Relaxed structures: Cmc21 Zn2PN3(100) on Pna21 ZnSiN2(010)

1 cell of Zn2PN3(100) on 1 of ZnSiN2(010), with [001] along [001]; the film is strained by +2.0% and −3.8% in the plane and +1.1% along its normal. The learned potential PET-MAD placed the film on the substrate, for up to three pairs of terminations. DFT then relaxed up to 6 Å on each side of the interface, with the rest of the substrate held and the rest of the film rigid, and the same atoms of each slab alone.

The interface (48 N, 8 P, 12 Si and 28 Zn atoms), relaxed in r2SCAN+rVV10:
96
Lattice="5.0186 0 0 0 5.2289 0 0 0 50.4" pbc="T T F"
N 3.021 2.119 7.234
Zn 4.898 2.077 7.527
N 0.799 0.33 7.633
Si 2.425 0.675 7.74
N 3.295 4.924 8.825
Zn 2.499 3.094 8.916
Si 0.018 4.845 8.988
N 0.479 3.181 9.163
N 0.472 0.561 10.405
Zn 2.509 0.447 10.605
Si 5.011 2.239 10.561
N 3.272 2.33 10.709
N 0.766 2.91 11.959
Si 2.505 2.994 12.113
Zn 0 4.793 12.121
N 2.985 4.665 12.284
N 2.985 2.051 13.51
Si 2.506 0.38 13.677
Zn 0 2.178 13.681
N 0.771 0.291 13.841
N 3.28 4.938 15.075
Zn 2.51 3.051 15.235
Si 5.015 4.849 15.239
N 0.476 3.178 15.406
N 0.476 0.563 16.632
Zn 2.51 0.436 16.803
Si 5.015 2.235 16.799
N 3.28 2.323 16.963
N 0.771 2.906 18.197
Si 2.506 2.994 18.361
Zn 0 4.792 18.357
N 2.985 4.665 18.529
N 2.987 2.056 19.762
Si 2.507 0.382 19.916
Zn 0.003 2.182 19.928
N 0.771 0.294 20.076
N 3.284 4.928 21.299
Zn 2.518 3.051 21.504
Si 5.015 4.856 21.477
N 0.477 3.183 21.658
N 0.481 0.577 22.859
Zn 2.497 0.46 23.001
Si 0.001 2.236 23.049
N 3.292 2.301 23.272
N 0.784 2.906 24.451
Si 2.508 3.113 24.586
N 3.013 4.709 24.607
Zn 4.987 4.804 24.564
Zn 5.011 2.212 26.121
Zn 2.478 0.456 26.156
N 2.973 2.4 26.216
N 0.486 0.341 26.378
P 2.573 3.111 27.656
N 0.862 3.289 27.692
N 3.372 4.581 27.727
P 0.071 4.793 27.706
N 3.02 2.297 28.965
N 0.497 0.285 29.077
Zn 5.006 2.175 29.227
Zn 2.481 0.427 29.253
Zn 2.502 3.02 30.789
Zn 5.004 4.771 30.835
N 0.51 2.88 31.014
N 3.014 4.913 31.018
P 2.591 0.433 32.376
N 0.866 0.63 32.374
N 3.373 1.941 32.376
P 0.081 2.137 32.374
N 0.504 2.89 33.728
N 3.01 4.909 33.73
Zn 2.498 3.02 33.938
Zn 5.004 4.779 33.937
Zn 2.496 0.41 35.517
Zn 5.006 2.162 35.516
N 0.501 0.274 35.724
N 3.014 2.296 35.727
P 2.591 3.047 37.08
N 0.866 3.244 37.078
N 3.373 4.555 37.081
P 0.081 4.752 37.079
N 0.504 0.275 38.433
N 3.01 2.295 38.435
Zn 2.498 0.408 38.652
Zn 5.005 2.162 38.651
Zn 2.491 3.031 40.2
Zn 5.001 4.769 40.199
N 0.497 2.875 40.434
N 3.009 4.925 40.435
P 2.593 0.432 41.816
N 0.856 0.626 41.793
N 3.364 1.944 41.793
P 0.084 2.138 41.816
Zn 2.393 3.131 43.122
Zn 4.899 4.67 43.12
N 0.497 2.856 43.187
N 3.005 4.946 43.188

The strained slab of Cmc21 Zn2PN3(100) alone (24 N, 8 P and 16 Zn atoms), relaxed in r2SCAN+rVV10:
48
Lattice="5.0186 0 0 0 5.2289 0 0 0 30.24" pbc="T T F"
N 0.514 0.238 6.658
Zn 2.415 0.513 6.717
Zn 4.925 2.058 6.717
N 3.024 2.333 6.659
P 2.614 3.054 8.028
P 0.105 4.746 8.027
N 0.879 3.239 8.057
N 3.389 4.561 8.057
N 0.516 0.253 9.414
N 3.025 2.318 9.415
Zn 2.506 0.422 9.641
Zn 5.015 2.149 9.64
Zn 2.51 3.029 11.2
Zn 0.001 4.771 11.2
N 0.518 2.88 11.408
N 3.029 4.919 11.409
P 2.601 0.433 12.768
N 0.876 0.63 12.766
N 3.383 1.941 12.769
P 0.091 2.137 12.767
N 0.514 2.89 14.121
N 3.021 4.909 14.123
Zn 2.509 3.02 14.331
Zn 5.014 4.779 14.329
Zn 2.507 0.41 15.91
Zn 5.017 2.162 15.909
N 0.511 0.274 16.117
N 3.024 2.296 16.119
P 2.601 3.047 17.473
N 0.876 3.244 17.471
N 3.383 4.555 17.474
P 0.091 4.752 17.472
N 0.514 0.275 18.825
N 3.021 2.295 18.827
Zn 2.509 0.408 19.044
Zn 5.016 2.162 19.043
Zn 2.501 3.031 20.592
Zn 5.011 4.769 20.592
N 0.508 2.875 20.826
N 3.019 4.925 20.827
P 2.604 0.432 22.209
N 0.866 0.626 22.185
N 3.375 1.944 22.186
P 0.095 2.138 22.209
Zn 2.403 3.131 23.515
Zn 4.909 4.67 23.512
N 0.508 2.856 23.579
N 3.015 4.946 23.58

The interface (48 N, 8 P, 12 Si and 28 Zn atoms), relaxed in r2SCAN+rVV10:
96
Lattice="5.0186 0 0 0 5.2289 0 0 0 50.4" pbc="T T F"
N 0.751 2.886 7.237
Zn 4.914 4.562 7.549
N 3.003 4.673 7.622
Si 2.286 3.154 7.722
N 3.003 2.047 8.809
Zn 5.012 2.131 8.915
Si 2.498 0.385 8.979
N 0.764 0.284 9.154
N 3.273 4.958 10.402
Zn 2.506 3.071 10.59
Si 5.015 4.846 10.564
N 0.473 3.169 10.711
N 0.478 0.561 11.954
Zn 2.509 0.439 12.129
Si 0 2.233 12.11
N 3.28 2.323 12.277
N 0.771 2.906 13.511
Si 2.506 2.994 13.675
Zn 0 4.792 13.671
N 2.985 4.665 13.842
N 2.985 2.051 15.068
Si 2.506 0.38 15.235
Zn 0 2.178 15.239
N 0.771 0.291 15.399
N 3.28 4.938 16.633
Zn 2.51 3.051 16.793
Si 5.015 4.849 16.797
N 0.476 3.178 16.965
N 0.476 0.563 18.19
Zn 2.51 0.436 18.361
Si 5.015 2.235 18.357
N 3.28 2.323 18.521
N 0.767 2.905 19.765
Si 2.507 2.995 19.914
Zn 0.002 4.795 19.919
N 2.986 4.667 20.076
N 2.996 2.047 21.291
Si 2.516 0.38 21.473
Zn 0.004 2.179 21.506
N 0.777 0.289 21.653
N 3.289 4.926 22.86
Zn 2.503 3.057 22.995
Si 5.014 4.842 23.049
N 0.504 3.188 23.282
N 0.475 0.555 24.45
Zn 2.486 0.475 24.559
Si 4.915 2.203 24.589
N 3.243 2.273 24.603
Zn 4.987 4.82 26.118
N 0.456 2.85 26.211
Zn 2.475 3.059 26.151
N 2.997 4.921 26.379
P 2.58 0.467 27.706
N 0.848 0.667 27.691
N 3.368 1.963 27.727
P 0.049 2.145 27.656
N 0.509 2.955 28.961
N 2.991 4.968 29.079
Zn 2.489 3.079 29.233
Zn 4.981 4.826 29.243
Zn 2.485 0.484 30.835
Zn 5.003 2.235 30.786
N 0.493 0.34 31.012
N 3.013 2.373 31.017
P 2.582 3.118 32.374
N 0.857 3.315 32.372
N 3.364 4.626 32.374
P 0.072 4.822 32.373
N 0.495 0.346 33.726
N 3.001 2.365 33.728
Zn 2.489 0.477 33.936
Zn 4.995 2.235 33.935
Zn 2.487 3.095 35.515
Zn 4.997 4.847 35.515
N 0.492 2.959 35.723
N 3.005 4.981 35.725
P 2.582 0.503 37.079
N 0.857 0.701 37.077
N 3.364 2.012 37.079
P 0.072 2.208 37.078
N 0.495 2.96 38.431
N 3.001 4.98 38.433
Zn 2.489 3.093 38.65
Zn 4.997 4.847 38.649
Zn 2.482 0.487 40.198
Zn 4.992 2.226 40.197
N 0.489 0.331 40.432
N 3 2.381 40.433
P 2.584 3.118 41.814
N 0.847 3.312 41.791
N 3.355 4.63 41.792
P 0.075 4.824 41.814
Zn 2.384 0.587 43.12
Zn 4.89 2.126 43.118
N 0.489 0.312 43.185
N 2.996 2.402 43.186
